Relaxed structures from a DFT study of NH3 adsorbed on bare amorphous InGaZnO4

They can include metastable forms and reference structures, such as a clean host or a free molecule. Learned potentials proposed many of the starting structures, and made any amorphous part.

A slab (Ga12H9In12NO51Zn12), relaxed in r2SCAN+rVV10 with the first 49 atoms held:
97
Lattice="10.829 0 0 0.3179 10.7511 0 0 0 28" pbc="T T F"
H 6.159 1.301 5.038
H 9.985 6.903 5
O 6.706 1.677 5.732
H 1.831 8.44 5.737
O 10.09 6.826 5.95
H 6.772 5.285 6.134
O 8.868 9.608 6.05
O 2.513 8.651 6.381
H 3.297 10.146 6.561
Zn 3.717 7.121 6.902
Zn 6.086 3.032 7.03
O 6.423 4.947 6.963
O 2.601 5.678 7.016
In 7.698 0.346 7.124
Zn 0.766 6.134 7.088
Ga 9.493 8.29 7.071
O 3.888 10.652 7.162
O 5.386 7.717 7.442
O 4.489 2.702 8.114
O 0.259 7.92 8.051
O 1.716 3.176 8.243
Zn 1.709 9.127 8.236
Ga 4.83 9.322 8.173
O 7.258 2.042 8.269
In 2.622 1.39 8.402
H 9.552 5.044 8.396
O 10.501 5.272 8.447
O 8.415 7.617 8.45
O 6.345 10.305 8.376
In 3.377 4.463 8.578
In 6.727 6.307 8.645
O 9.246 10.389 8.787
O 0.994 0.127 8.881
O 3.435 8.629 9.243
In 5.629 1.426 9.6
O 8.09 4.944 9.619
O 4.987 5.459 9.582
Ga 10.218 0.599 9.681
O 9.913 2.411 9.734
Zn 8.079 2.971 9.749
In 10.23 7.105 9.838
In 7.68 9.351 9.783
In 0.573 3.853 9.89
O 3.678 0.929 10.12
O 2.184 5.177 10.183
Zn 4.381 7.154 10.381
O 6.287 7.765 10.385
O 6.467 2.804 10.964
Zn 2.419 8.977 10.968
O 6.559 0.068 10.998
O 0.608 8.417 10.989
O 10.432 5.526 11.19
O 8.83 8.298 11.185
Zn 5.689 4.549 11.287
O 1.503 2.465 11.439
Ga 8.7 4.992 11.42
O 9.99 0.29 11.521
Ga 2.936 1.269 11.799
O 3.238 7.313 11.918
Ga 7.119 7.495 12.104
Ga 10.208 9.264 12.084
In 2.371 5.39 12.226
O 7.149 5.647 12.156
O 9.036 3.42 12.314
O 2.886 10.258 12.29
In 10.65 2.005 12.648
O 4.259 4.564 12.604
In 6.437 1.183 12.672
O 4.373 1.681 12.893
O 5.804 8.363 13.255
Zn 3.911 8.484 13.346
O 8.356 7.776 13.541
Ga 4.71 3.281 13.848
O 1.228 4.738 13.834
O 6.552 2.905 13.938
O 10.698 9.583 13.856
O 1.372 1.488 14.041
Ga 8.294 3.388 14.041
Zn 1.882 10.395 13.993
O 7.529 10.641 14.177
O 9.389 1.942 14.386
Ga 7.088 8.909 14.473
Zn 0.834 8.033 14.745
O 2.535 8.723 14.665
Zn 9.075 0.112 14.789
O 8.865 4.953 14.87
Ga 8.626 6.813 15.089
In 1.966 3.084 15.214
Ga 10.764 5.04 15.189
O 3.917 3.323 15.438
O 10.472 6.856 15.5
O 7.554 7.986 16.007
O 0.514 3.85 16.376
H 8.71 9.323 16.693
N 9.316 10.165 16.705
H 10.199 9.911 17.135
H 8.564 0.102 17.312
